Relaxed structures: P6/mmm La10Si8O3(10-10) on Fm-3m Au(100)

2 cells of La10Si8O3(10-10) on 12 of Au(100), with [0001] along [01-2]; the film is strained by +4.1% and −4.5% in the plane and +0.6% along its normal. The learned potential PET-MAD placed the film on the substrate, for up to three pairs of terminations. DFT then relaxed up to 6 Å on each side of the interface, with the rest of the substrate held and the rest of the film rigid, and the same atoms of each slab alone.

The interface (72 Au, 40 La, 12 O and 32 Si atoms), relaxed in r2SCAN+rVV10:
156
Lattice="2.9074 8.722 0 -11.6294 0 0 0 0 43.2" pbc="T T F"
Au -10.173 1.448 6.666
Au -7.266 1.448 6.666
Au -4.358 1.448 6.666
Au -1.451 1.448 6.666
Au -10.173 4.355 6.666
Au -7.266 4.355 6.666
Au -4.358 4.355 6.666
Au -1.451 4.355 6.666
Au -7.266 7.262 6.666
Au -4.358 7.262 6.666
Au -1.451 7.262 6.666
Au 1.456 7.262 6.666
Au -8.721 2.9 8.703
Au -5.814 2.9 8.703
Au -2.906 2.9 8.703
Au 0.001 2.9 8.703
Au -8.721 5.807 8.703
Au -5.814 5.807 8.703
Au -2.906 5.807 8.703
Au 0.001 5.807 8.703
Au -8.721 8.715 8.703
Au -5.814 8.715 8.703
Au -2.906 8.715 8.703
Au 0.001 8.715 8.703
Au -10.169 1.457 10.771
Au -7.262 1.457 10.771
Au -4.354 1.457 10.771
Au -1.447 1.457 10.771
Au -10.169 4.364 10.771
Au -7.262 4.364 10.771
Au -4.354 4.364 10.771
Au -1.447 4.364 10.771
Au -7.262 7.271 10.771
Au -4.354 7.271 10.771
Au -1.447 7.271 10.771
Au 1.46 7.271 10.771
Au -5.828 0.049 12.838
Au -2.79 0.01 12.806
Au -5.898 2.871 12.827
Au -2.818 2.9 12.762
Au -8.823 2.953 12.823
Au -5.822 5.819 12.776
Au -2.813 5.835 12.761
Au 0.041 5.838 12.814
Au -8.748 5.889 12.841
Au -5.832 8.718 12.827
Au 0.014 2.892 12.897
Au -11.573 0.059 12.962
Au -4.308 4.321 14.662
Au -4.227 1.575 14.769
Au -4.132 7.144 14.817
Au -7.178 7.177 14.834
Au -1.268 7.399 14.819
Au -7.733 1.525 14.906
Au -7.317 4.289 14.859
Au 1.395 4.52 14.88
Au -1.399 1.559 15.042
Au -1.504 4.462 14.962
Au 1.524 7.374 15.166
Au -10.324 1.776 15.688
Au -5.918 0.542 16.622
Au -5.714 5.358 16.783
Au -3.162 0.23 17.049
Au -5.489 8.183 16.959
Au -8.779 4.11 17.198
Au -2.096 6.442 17.192
Au -8.238 7.982 17.168
Au -0.05 4.423 17.309
La -3.298 3.449 17.466
Au -0.609 1.799 17.758
Au -6.336 2.943 18.166
Au 1.075 6.889 18.391
La -9.081 1.556 18.839
Au -4.207 6.201 18.946
La -7.358 5.901 19.244
Si 1.391 4.556 19.33
Si -1.139 5.56 19.339
La -5.445 0.008 19.445
Si -2.473 0.964 19.361
Si -0.232 0.002 19.479
Si -6.576 2.89 20.613
Si -5.185 7.452 20.799
La -0.589 2.837 21.076
La 0.732 7.248 21.467
La -2.614 6.141 21.925
La -3.9 1.963 21.962
La -9.07 4.026 22.065
La -7.626 8.44 22.138
O -1.913 8.47 22.288
O -10.172 2.022 22.459
O -8.659 6.327 22.474
O -3.519 4.143 22.658
La -7.153 0.751 22.914
La -5.809 5.107 22.989
Si -1.564 0.809 23.737
Si -0.119 5.143 23.735
Si -5.515 2.51 24.847
Si -7.71 3.442 24.838
Si -4.061 6.87 24.847
Si -6.257 7.803 24.838
La -10.514 2.112 24.857
La -2.711 3.838 24.915
La -9.06 6.473 24.857
La -1.258 8.199 24.915
La -7.342 0.791 26.915
La -1.503 0.797 26.864
Si -4.41 2.044 26.91
Si -8.826 3.889 26.912
La -5.889 5.153 26.915
La -0.049 5.158 26.864
Si -2.957 6.405 26.91
Si -7.372 8.251 26.912
O -0.882 3.014 27.06
O 0.572 7.375 27.06
La -10.571 2.153 28.919
La -2.659 3.8 28.866
La -9.117 6.514 28.919
La -1.206 8.161 28.866
Si -5.511 2.508 28.986
Si -7.716 3.435 28.988
Si -4.058 6.869 28.986
Si -6.262 7.796 28.988
Si -1.529 0.778 30.108
Si -0.075 5.139 30.108
La -7.296 0.768 30.929
La -5.843 5.129 30.929
La -4.02 1.877 31.647
La -2.567 6.238 31.647
O -10.017 1.946 31.737
La -9.114 4.066 31.682
O -8.563 6.306 31.737
La -7.66 8.427 31.682
O -3.456 4.114 31.778
O -2.002 8.475 31.778
La -0.748 2.946 32.439
La 0.706 7.307 32.439
Si -6.628 2.961 33.273
Si -5.175 7.322 33.273
La -5.496 0.011 34.449
Si -0.416 0.306 34.402
Si -2.606 1.245 34.37
La -4.043 4.372 34.449
Si 1.037 4.667 34.402
Si -1.152 5.606 34.37
La -9.189 1.581 34.516
La -7.735 5.942 34.516
O -7.33 0.782 35.968
O -5.877 5.144 35.968
La -0.804 2.97 36.349
La 0.65 7.331 36.349
Si -3.655 1.715 36.403
Si -2.202 6.077 36.403
Si -9.57 4.215 36.454
Si -8.116 8.576 36.454
La -6.579 2.965 36.561
La -5.125 7.327 36.561

The strained slab of P6/mmm La10Si8O3(10-10) alone (40 La, 12 O and 32 Si atoms), relaxed in r2SCAN+rVV10:
84
Lattice="2.9074 8.722 0 -11.6294 0 0 0 0 30.24" pbc="T T F"
La -9.191 1.635 6.535
La -3.914 4.316 6.542
La -7.737 5.996 6.535
La -2.46 8.676 6.542
Si -0.372 0.324 6.581
Si -2.554 1.261 6.59
Si 1.081 4.685 6.581
Si -1.101 5.622 6.59
Si -6.553 2.974 7.393
Si -5.099 7.335 7.394
La -0.737 2.974 8.325
La 0.716 7.335 8.325
O -9.525 1.735 8.974
O -3.58 4.215 8.962
O -8.072 6.096 8.974
O -2.126 8.576 8.962
La -3.939 1.9 9.246
La -9.155 4.045 9.229
La -2.485 6.261 9.247
La -7.702 8.406 9.23
La -7.274 0.793 9.898
La -5.82 5.155 9.898
Si -1.46 0.786 10.816
Si -0.005 5.146 10.816
La -10.451 2.112 11.947
Si -5.452 2.509 11.936
Si -7.647 3.441 11.927
La -8.997 6.473 11.947
Si -3.998 6.87 11.936
Si -6.194 7.802 11.927
La -2.648 3.838 12.004
La -1.194 8.199 12.004
La -7.279 0.791 14.004
La -1.44 0.797 13.954
Si -4.347 2.044 14
Si -8.763 3.889 14.001
La -5.825 5.152 14.004
La 0.014 5.158 13.954
Si -2.893 6.405 14
Si -7.309 8.25 14.001
O -0.819 3.014 14.15
O 0.635 7.375 14.15
La -10.508 2.153 16.008
La -2.596 3.8 15.956
La -9.054 6.514 16.008
La -1.142 8.161 15.956
Si -5.448 2.508 16.076
Si -7.652 3.435 16.077
Si -3.994 6.869 16.076
Si -6.199 7.796 16.077
Si -1.466 0.778 17.197
Si -0.012 5.139 17.197
La -7.233 0.767 18.019
La -5.779 5.128 18.019
La -3.957 1.877 18.736
La -2.503 6.238 18.736
O -9.954 1.945 18.826
La -9.05 4.065 18.772
O -8.5 6.306 18.826
La -7.597 8.426 18.772
O -3.393 4.113 18.867
O -1.939 8.474 18.867
La -0.684 2.945 19.529
La 0.769 7.306 19.529
Si -6.565 2.961 20.363
Si -5.112 7.322 20.363
La -5.433 0.011 21.538
Si -0.353 0.306 21.491
Si -2.542 1.244 21.46
La -3.979 4.372 21.538
Si 1.101 4.667 21.491
Si -1.089 5.606 21.46
La -9.125 1.58 21.605
La -7.672 5.941 21.605
O -7.267 0.782 23.058
O -5.814 5.143 23.058
La -0.74 2.969 23.439
La 0.713 7.33 23.439
Si -3.592 1.715 23.492
Si -9.507 4.215 23.544
Si -2.138 6.076 23.492
Si -8.053 8.576 23.544
La -6.516 2.965 23.651
La -5.062 7.326 23.651

The interface (72 Au, 40 La, 12 O and 32 Si atoms), relaxed in r2SCAN+rVV10:
156
Lattice="2.9074 8.722 0 -11.6294 0 0 0 0 43.2" pbc="T T F"
Au -10.173 1.448 6.746
Au -7.266 1.448 6.746
Au -4.358 1.448 6.746
Au -1.451 1.448 6.746
Au -10.173 4.355 6.746
Au -7.266 4.355 6.746
Au -4.358 4.355 6.746
Au -1.451 4.355 6.746
Au -7.266 7.262 6.746
Au -4.358 7.262 6.746
Au -1.451 7.262 6.746
Au 1.456 7.262 6.746
Au -8.721 2.9 8.783
Au -5.814 2.9 8.783
Au -2.906 2.9 8.783
Au 0.001 2.9 8.783
Au -8.721 5.807 8.783
Au -5.814 5.807 8.783
Au -2.906 5.807 8.783
Au 0.001 5.807 8.783
Au -8.721 8.715 8.783
Au -5.814 8.715 8.783
Au -2.906 8.715 8.783
Au 0.001 8.715 8.783
Au -10.169 1.457 10.851
Au -7.262 1.457 10.851
Au -4.354 1.457 10.851
Au -1.447 1.457 10.851
Au -10.169 4.364 10.851
Au -7.262 4.364 10.851
Au -4.354 4.364 10.851
Au -1.447 4.364 10.851
Au -7.262 7.271 10.851
Au -4.354 7.271 10.851
Au -1.447 7.271 10.851
Au 1.46 7.271 10.851
Au -5.731 5.918 12.8
Au -8.711 0.086 12.895
Au -0.024 0.058 12.916
Au -5.778 2.764 12.877
Au -2.858 2.827 12.901
Au -8.8 2.898 12.948
Au -2.845 5.804 12.915
Au -0.045 5.805 12.938
Au -8.818 5.876 12.875
Au -2.908 8.635 12.926
Au -0.028 8.696 12.915
Au -0.004 2.897 12.969
Au -7.172 4.453 14.548
Au -4.372 4.276 14.759
Au -7.252 7.424 14.797
Au -4.44 1.11 15.037
Au -7.238 1.355 15.021
Au -1.492 4.346 14.999
Au -4.288 7.197 15.022
Au 1.243 7.302 14.979
Au -1.367 1.346 15.08
Au 1.304 4.381 15.068
Au -10.191 1.581 15.32
Au -1.513 7.053 15.439
Au -8.664 5.989 16.604
Au -3.121 2.742 16.68
Au -8.158 3.269 16.717
Au -5.891 5.528 16.795
Au -5.884 8.52 16.981
Au -0.292 3.091 17.242
Au -3.104 5.455 17.217
Au -0.062 8.602 17.339
Au -3.078 8.602 17.354
Au 0.055 0.197 17.555
Au -5.655 3.198 18.321
Au 1.081 5.376 18.433
La -8.864 2.083 19.186
Si 1.402 7.801 19.185
Si -4.435 5.25 19.321
La -7.321 6.52 19.258
Si -5.954 0.996 19.482
La -2.868 2.167 19.515
La -1.54 6.62 19.457
Si 0.036 3.405 19.602
O -8.068 4.324 20.219
O -6.575 8.665 20.216
La -11.274 0.744 21.424
Si 0.375 8.244 21.436
Si -4.759 0.458 21.5
La -6.298 3.571 21.462
Si -3.351 4.835 21.481
La -9.816 5.094 21.491
La -4.791 7.94 21.465
Si -1.162 3.911 21.569
Si -8.791 2.148 22.805
Si -7.324 6.521 22.769
La -2.909 2.147 23.488
La -1.453 6.517 23.475
La 0.35 3.261 24.231
La 1.804 7.622 24.231
La -6.197 1.088 24.267
O -5.647 3.329 24.321
La -4.743 5.449 24.267
O -4.193 7.69 24.321
O -0.539 1.136 24.362
O 0.915 5.497 24.362
La -8.016 4.338 25.021
La -6.562 8.699 25.021
Si -2.252 4.345 25.847
Si -0.798 8.706 25.847
La -1.056 1.315 26.976
Si -7.686 1.712 26.966
Si -9.882 2.644 26.957
La -4.882 3.041 27.034
La 0.398 5.676 26.976
Si -6.232 6.073 26.966
Si -8.428 7.005 26.957
La -3.429 7.402 27.034
La -3.674 0 28.983
Si -6.581 1.247 29.029
Si 0.632 3.092 29.031
La -8.06 4.355 29.034
La -2.22 4.361 28.983
Si -5.128 5.608 29.029
Si 2.086 7.453 29.031
La -6.606 8.716 29.034
O -3.053 2.217 29.179
O -1.599 6.578 29.179
La -1.113 1.356 31.038
La -4.83 3.003 30.985
La 0.341 5.717 31.038
La -3.377 7.364 30.985
Si -7.682 1.711 31.106
Si -9.887 2.638 31.107
Si -6.229 6.072 31.106
Si -8.433 6.999 31.107
Si -2.249 4.352 32.23
Si -0.795 8.713 32.23
La -8.059 4.357 33.102
La -6.605 8.718 33.102
La -6.176 1.084 33.753
La 0.225 3.273 33.756
La -4.722 5.445 33.753
La 1.679 7.634 33.756
O -0.207 0.989 34.081
O -5.761 3.373 34.094
O 1.246 5.35 34.081
O -4.307 7.734 34.094
La -2.97 2.177 34.74
La -1.516 6.538 34.74
Si -8.793 2.169 35.535
Si -7.339 6.53 35.535
Si -4.793 0.455 36.449
La 0.202 0.872 36.43
La -6.151 3.482 36.427
Si -3.339 4.816 36.449
La 1.656 5.233 36.43
La -4.697 7.843 36.427
Si -1.148 3.889 36.467
Si 0.306 8.25 36.467

The strained slab of P6/mmm La10Si8O3(10-10) alone (40 La, 12 O and 32 Si atoms), relaxed in r2SCAN+rVV10:
84
Lattice="2.9074 8.722 0 -11.6294 0 0 0 0 30.24" pbc="T T F"
La -8.741 2.131 6.522
La -7.288 6.493 6.522
Si -0.062 3.386 6.715
Si 1.392 7.747 6.715
Si -5.857 0.874 6.763
La -2.976 2.142 6.753
Si -4.404 5.235 6.762
La -1.521 6.503 6.753
O -8.038 4.314 7.166
O -6.584 8.675 7.165
La -11.333 0.748 8.586
La -9.879 5.108 8.586
La -6.214 3.539 8.66
La -4.76 7.9 8.66
Si -4.759 0.449 8.797
Si -1.129 3.81 8.766
Si -3.305 4.81 8.798
Si 0.325 8.171 8.766
Si -8.787 2.129 9.886
Si -7.334 6.49 9.886
La -2.908 2.119 10.738
La -1.454 6.48 10.738
La 0.35 3.233 11.447
La 1.803 7.594 11.447
La -6.197 1.06 11.482
O -5.647 3.301 11.537
La -4.744 5.421 11.482
O -4.194 7.662 11.537
O -0.54 1.108 11.578
O 0.914 5.469 11.578
La -8.017 4.31 12.237
La -6.563 8.671 12.237
Si -2.253 4.317 13.063
Si -0.799 8.678 13.063
La -1.056 1.287 14.192
Si -7.687 1.684 14.182
Si -9.882 2.616 14.173
La -4.883 3.013 14.25
La 0.397 5.648 14.192
Si -6.233 6.045 14.182
Si -8.429 6.978 14.173
La -3.429 7.374 14.25
Si -6.582 1.219 16.245
Si 0.632 3.064 16.247
La -8.06 4.327 16.25
La -2.221 4.333 16.199
Si -5.128 5.58 16.245
Si 2.085 7.425 16.247
La -6.606 8.688 16.25
La -0.767 8.694 16.199
O -3.054 2.189 16.395
O -1.6 6.55 16.395
La -4.831 2.975 18.201
La -3.377 7.336 18.201
La -1.113 1.328 18.254
Si -7.683 1.683 18.322
Si -9.887 2.61 18.323
La 0.34 5.689 18.254
Si -6.229 6.044 18.322
Si -8.434 6.971 18.323
Si -2.249 4.324 19.446
Si -0.795 8.685 19.446
La -8.06 4.329 20.318
La -6.606 8.69 20.318
La -6.177 1.056 20.969
La 0.225 3.245 20.972
La -4.723 5.417 20.969
La 1.679 7.606 20.972
O -0.208 0.962 21.297
O -5.762 3.345 21.31
O 1.246 5.323 21.297
O -4.308 7.706 21.31
La -2.97 2.149 21.956
La -1.517 6.51 21.956
Si -8.793 2.141 22.751
Si -7.34 6.502 22.751
La 0.202 0.844 23.646
La -6.152 3.455 23.643
La 1.655 5.205 23.646
La -4.698 7.816 23.643
Si -4.794 0.427 23.665
Si -1.148 3.861 23.683
Si -3.34 4.788 23.665
Si 0.305 8.222 23.683
